Relaxed structures: C2/c Pd5B2(100) on C2/c V2Se9(110)

5 cells of Pd5B2(100) on 2 of V2Se9(110), with [02-1] along [1-12]; the film is strained by +2.8% and −4.5% in the plane and +1.0% along its normal. The learned potential PET-MAD placed the film on the substrate, for up to three pairs of terminations. DFT then relaxed up to 6 Å on each side of the interface, with the rest of the substrate held and the rest of the film rigid, and the same atoms of each slab alone.

The interface (40 B, 100 Pd, 108 Se and 24 V atoms), relaxed in r2SCAN+rVV10:
272
Lattice="7.5949 8.178 0 -8.7046 8.178 0 0 0 50.4" pbc="T T F"
Se -3.139 5.797 6.975
Se 5.01 5.797 6.975
Se -5.596 11.335 7.817
Se 2.554 11.335 7.817
Se -1.121 5.812 8.081
Se -1.676 13.99 8.081
V -2.721 4.095 8.638
V -3.276 12.273 8.638
Se -3.16 9.854 8.97
Se 4.99 9.854 8.97
Se 1.713 4.207 9.391
Se 1.159 12.385 9.391
Se -7.526 8.987 9.527
Se 0.623 8.987 9.527
Se -5.512 7.87 9.555
Se 2.638 7.87 9.555
Se -0.784 3.017 9.783
Se -1.339 11.195 9.783
V -5.54 10.364 10.159
V 2.61 10.364 10.159
Se -3.737 4.621 10.594
Se -4.292 12.799 10.594
Se 0.354 6.111 11.652
Se -2.001 7.09 11.661
Se 6.149 7.09 11.661
Se -0.201 14.289 11.652
V -6.565 8.382 11.77
V 1.585 8.382 11.77
Se -4.455 9.686 12.309
Se 3.694 9.686 12.309
Se 2.251 2.63 12.463
Se 1.696 10.808 12.463
Se -0.31 0.729 12.614
Se -5.359 6.322 12.62
Se 2.791 6.322 12.62
Se -0.865 8.907 12.614
Se -1.84 4.296 13.784
Se -2.394 12.474 13.784
V -0.838 6.608 13.888
V -1.393 14.786 13.888
Se -6.539 7.539 14.253
Se 1.61 7.539 14.253
Se 0.135 4.526 14.935
Se -0.419 12.704 14.935
Se -2.91 7.455 15.032
Se 5.24 7.455 15.032
Se -4.385 4.442 15.715
Se 3.765 4.442 15.715
V -1.936 5.373 16.08
V -2.491 13.551 16.08
Se -0.934 7.684 16.183
Se -1.489 15.862 16.183
Se -5.565 5.659 17.347
Se 2.585 5.659 17.347
Se -1.91 3.074 17.353
Se -2.465 11.252 17.353
Se 1.72 2.322 17.574
Se -5.009 9.326 17.554
Se 3.14 9.326 17.554
Se 1.165 10.5 17.574
V -4.913 11.777 18.204
V 3.237 11.777 18.204
Se -0.729 4.897 18.26
Se -3.147 5.891 18.315
Se 5.003 5.891 18.315
Se -1.284 13.075 18.26
Se -7.222 7.548 19.699
Se 0.928 7.548 19.699
Se -1.49 8.542 19.754
Se 6.659 8.542 19.754
V -6.011 9.84 19.81
V 2.139 9.84 19.81
Se -3.939 11.117 20.44
Se 4.21 11.117 20.44
Se 2.79 4.113 20.46
Se 2.235 12.291 20.46
Se 0.245 2.187 20.661
Se -4.804 7.78 20.667
Se 3.346 7.78 20.667
Se -0.31 10.365 20.661
Se -1.285 5.755 21.831
Se -1.84 13.933 21.831
V -8.433 8.066 21.934
V -0.283 8.066 21.934
Se -5.985 8.997 22.299
Se 2.165 8.997 22.299
Se 0.69 5.984 22.982
Se 0.136 14.162 22.982
Se -2.355 8.914 23.079
Se 5.795 8.914 23.079
Se -3.83 5.9 23.761
Se 4.32 5.9 23.761
V -1.381 6.832 24.126
V -1.936 15.01 24.126
Se 0.175 0.965 24.23
Se -0.38 9.143 24.23
Se -1.974 12.69 25.298
Se -4.978 7.159 25.382
Se 3.187 7.191 25.374
Se -1.367 4.56 25.483
Se -4.735 10.856 25.547
Se 2.059 3.949 25.742
Se 1.737 12.009 25.724
Se 3.73 10.866 25.771
V 4.296 5.072 26.22
V -3.767 5.132 26.304
Se -0.168 6.398 26.334
Se 5.577 7.319 26.335
Se -2.547 7.393 26.337
Se -0.729 14.426 26.269
Se -1.213 10.408 27.605
Se -6.709 8.959 27.678
Se 1.661 9.044 27.835
V -5.584 11.317 27.87
V 2.639 11.432 28.004
Se -0.821 2.067 28.085
Se -3.412 12.4 28.424
Se 3.359 5.572 28.478
Se -4.765 5.72 28.486
Se -4.491 9.199 28.463
Se 3.897 9.25 28.684
Se 0.106 12.018 28.685
Se -2.86 4.423 28.773
Se 0.733 3.376 29.293
Se 6.646 7.256 29.509
V 0.043 9.693 29.608
V 0.469 0.804 29.734
Se -1.824 8.309 29.916
Se 2.276 11.064 30.63
Se -6.29 7.808 30.781
Se 1.298 7.867 30.899
Se -5.231 11.39 30.923
Pd -2.715 12.183 31.238
Pd 3.736 8.963 31.33
Pd -4.015 9.233 31.719
Pd -0.284 2.217 31.793
Pd -2.338 4.139 31.771
Pd 2.746 6.084 31.903
Pd -2.212 6.984 31.936
Pd 0.096 10.971 31.902
Pd 0.567 13.724 31.935
Pd -1.613 15.608 31.942
B -7.567 8.824 32.186
B 5.234 10.286 32.255
B 4.281 7.319 32.421
B 0.498 8.965 32.393
B 1.957 12.171 32.352
B -1.48 13.554 32.365
B 2.62 4.1 32.478
B -0.918 5.435 32.486
B -2.661 10.61 32.524
B -4.146 7.315 32.567
Pd -6.398 10.354 33.23
Pd 0.657 4.381 33.261
Pd -4.383 5.428 33.265
Pd 0.337 7.038 33.299
Pd 5.316 5.866 33.361
Pd -6.068 7.679 33.386
Pd -1.409 9.234 33.372
Pd 3.41 10.877 33.389
Pd 5.254 8.703 33.555
Pd -1.575 11.968 33.686
Pd 0.292 0.73 34.34
Pd -1.458 2.944 34.336
Pd 1.231 9.452 34.337
Pd 3.213 4.531 34.43
Pd -1.739 5.602 34.425
Pd 3.018 7.286 34.398
Pd -3.792 10.473 34.379
Pd 1.126 12.186 34.388
Pd -0.68 14.391 34.384
Pd -3.437 7.769 34.453
B 4.272 6.051 35.618
B -7.276 7.675 35.63
B 2.308 10.913 35.613
B -0.529 4.391 35.719
B 1.321 7.828 35.684
B -2.474 9.325 35.66
B 6.109 9.459 35.653
B -0.654 12.718 35.702
Pd 1.124 2.981 35.789
B -3.514 6.149 35.789
Pd -5.623 6.253 35.837
Pd -0.818 7.886 35.821
B -5.447 11.081 35.759
Pd -3.715 4.104 35.862
Pd 1.055 5.761 35.859
Pd 5.857 7.389 35.928
Pd -5.698 9.028 35.876
Pd 3.947 9.53 35.89
Pd -2.831 12.806 35.926
Pd -0.894 10.646 35.974
Pd 0.237 0.695 37.135
Pd -1.387 2.913 37.092
Pd 3.392 4.548 37.092
Pd -1.726 5.602 37.135
Pd 3.053 7.237 37.135
Pd -3.35 7.82 37.092
Pd 1.429 9.455 37.092
Pd -3.689 10.509 37.135
Pd 1.09 12.144 37.135
Pd -0.534 14.362 37.092
Pd 0.586 4.403 38.337
Pd 5.364 6.039 38.337
Pd -6.156 7.674 38.337
Pd -1.377 9.31 38.337
Pd 3.402 10.945 38.337
Pd -4.273 5.527 38.356
Pd 0.506 7.163 38.356
Pd 5.285 8.798 38.356
Pd -6.235 10.434 38.356
Pd -1.456 12.069 38.356
B 0.343 2.34 38.599
B -2.609 4.12 38.599
B 2.17 5.755 38.599
B -1.619 7.247 38.599
B 3.159 8.882 38.599
B -4.572 9.026 38.599
B 0.207 10.662 38.599
B -3.582 12.153 38.599
B 1.197 13.789 38.599
B -1.755 15.569 38.599
Pd 0.325 0.667 39.846
Pd -1.383 2.872 39.814
Pd 3.396 4.508 39.814
Pd -1.638 5.574 39.846
Pd 3.141 7.209 39.846
Pd -3.346 7.779 39.814
Pd 1.433 9.414 39.814
Pd -3.601 10.48 39.846
Pd 1.178 12.116 39.846
Pd -0.53 14.321 39.814
Pd 1.264 3.042 40.762
Pd -3.766 4.11 40.759
Pd 1.013 5.746 40.759
Pd -5.478 6.313 40.762
Pd 5.792 7.381 40.759
Pd -0.699 7.949 40.762
Pd -5.729 9.017 40.759
Pd 4.08 9.584 40.762
Pd -0.95 10.652 40.759
Pd -2.662 12.856 40.762
B 1.297 1.414 42.119
B -2.629 2.871 42.125
B 2.15 4.507 42.125
B -0.666 6.321 42.119
B -4.591 7.778 42.125
B 4.113 7.956 42.119
B 0.187 9.414 42.125
B -2.629 11.227 42.119
B 2.15 12.863 42.119
B -1.775 14.32 42.125
Pd -0.895 1.537 42.265
Pd -1.033 4.268 42.312
Pd 3.746 5.904 42.312
Pd -2.857 6.444 42.265
Pd -7.775 7.54 42.312
Pd 1.921 8.08 42.265
Pd -2.996 9.175 42.312
Pd 1.783 10.811 42.312
Pd -4.82 11.351 42.265
Pd -0.041 12.986 42.265
Pd 1.286 3.045 43.437
Pd -3.76 4.132 43.421
Pd 1.019 5.768 43.421
Pd -5.456 6.316 43.437
Pd 5.798 7.403 43.421
Pd -0.677 7.952 43.437
Pd -5.723 9.039 43.421
Pd 4.102 9.587 43.437
Pd -0.944 10.674 43.421
Pd -2.64 12.858 43.437

The strained slab of C2/c Pd5B2(100) alone (40 B and 100 Pd atoms), relaxed in r2SCAN+rVV10:
140
Lattice="7.5949 8.178 0 -8.7046 8.178 0 0 0 25.6" pbc="T T F"
Pd -2.272 4.273 7.045
Pd 2.508 5.908 7.045
Pd -4.234 9.179 7.045
Pd 0.543 10.815 7.045
Pd -1.419 15.722 7.045
Pd -0.195 2.185 7.106
Pd -2.157 7.093 7.107
Pd 2.621 8.728 7.107
Pd -4.12 11.999 7.107
Pd 0.658 13.635 7.107
B -2.22 2.3 7.512
B 2.56 3.935 7.512
B -4.182 7.207 7.512
B 0.596 8.842 7.513
B -1.367 13.749 7.512
B -0.794 5.548 7.583
B 3.985 7.183 7.582
B -7.537 8.818 7.582
B -2.757 10.454 7.583
B 2.021 12.089 7.582
Pd 0.669 4.352 8.432
Pd -4.38 5.41 8.396
Pd 5.447 5.988 8.433
Pd 0.4 7.046 8.397
Pd -6.073 7.623 8.432
Pd 5.178 8.682 8.396
Pd -1.294 9.258 8.434
Pd -6.343 10.317 8.395
Pd 3.485 10.894 8.432
Pd -1.564 11.953 8.398
Pd 0.265 0.684 9.542
Pd -1.481 2.871 9.513
Pd 3.297 4.506 9.513
Pd -1.698 5.591 9.542
Pd 3.081 7.226 9.542
Pd -3.445 7.777 9.513
Pd 1.335 9.413 9.513
Pd -3.662 10.497 9.542
Pd 1.118 12.133 9.542
Pd -0.628 14.32 9.513
B -3.505 6.161 10.838
B 1.274 7.797 10.838
B 6.053 9.433 10.838
B -5.468 11.068 10.838
B -0.689 12.704 10.837
Pd -3.714 4.101 10.945
B -0.523 4.382 10.851
Pd 1.065 5.737 10.946
B 4.256 6.017 10.85
Pd 5.844 7.373 10.945
B -7.265 7.653 10.851
Pd -5.677 9.008 10.945
B -2.486 9.289 10.85
Pd -0.898 10.644 10.947
B 2.293 10.924 10.851
Pd 1.115 2.959 10.951
Pd -5.627 6.23 10.951
Pd -0.848 7.866 10.952
Pd 3.931 9.502 10.951
Pd -2.811 12.773 10.952
Pd -1.429 2.909 12.211
Pd 3.35 4.545 12.211
Pd -3.392 7.816 12.211
Pd 1.387 9.451 12.211
Pd -0.576 14.358 12.211
Pd 0.195 0.691 12.255
Pd -1.768 5.598 12.255
Pd 3.011 7.234 12.255
Pd -3.731 10.505 12.255
Pd 1.048 12.141 12.255
Pd 0.544 4.399 13.457
Pd -4.314 5.524 13.476
Pd 5.322 6.035 13.457
Pd 0.464 7.159 13.476
Pd -6.198 7.67 13.457
Pd 5.243 8.795 13.476
Pd -1.419 9.306 13.457
Pd -6.277 10.43 13.476
Pd 3.36 10.942 13.457
Pd -1.498 12.066 13.476
B 0.302 2.336 13.719
B -2.651 4.116 13.719
B 2.128 5.751 13.719
B -1.661 7.243 13.719
B 3.118 8.879 13.719
B -4.613 9.023 13.719
B 0.165 10.658 13.719
B -3.624 12.15 13.719
B 1.155 13.785 13.719
B -1.797 15.565 13.719
Pd -1.425 2.868 14.934
Pd 3.354 4.504 14.934
Pd -3.388 7.775 14.934
Pd 1.391 9.411 14.934
Pd -0.572 14.318 14.934
Pd 0.283 0.663 14.965
Pd -1.68 5.57 14.965
Pd 3.099 7.205 14.965
Pd -3.643 10.477 14.965
Pd 1.136 12.112 14.965
Pd 1.222 3.038 15.882
Pd -3.808 4.106 15.879
Pd 0.971 5.742 15.879
Pd -5.52 6.31 15.882
Pd 5.75 7.378 15.879
Pd -0.741 7.945 15.882
Pd -5.771 9.013 15.879
Pd 4.038 9.581 15.882
Pd -0.992 10.649 15.879
Pd -2.704 12.852 15.882
B 1.255 1.41 17.238
B -2.67 2.868 17.245
B 2.109 4.503 17.245
B -0.708 6.317 17.238
B -4.633 7.774 17.245
B 4.071 7.952 17.238
B 0.146 9.41 17.245
B -2.671 11.224 17.238
B 2.108 12.859 17.238
B -1.817 14.317 17.245
Pd -0.937 1.534 17.384
Pd -1.075 4.265 17.431
Pd 3.704 5.9 17.431
Pd -2.899 6.44 17.384
Pd -7.817 7.536 17.431
Pd 1.88 8.076 17.384
Pd -3.038 9.171 17.431
Pd 1.741 10.807 17.431
Pd -4.862 11.347 17.384
Pd -0.083 12.983 17.384
Pd -3.802 4.128 18.54
Pd 0.977 5.764 18.54
Pd 5.756 7.4 18.54
Pd -5.765 9.035 18.54
Pd -0.986 10.671 18.54
Pd 1.244 3.041 18.556
Pd -5.498 6.312 18.556
Pd -0.719 7.948 18.556
Pd 4.06 9.584 18.556
Pd -2.682 12.855 18.556
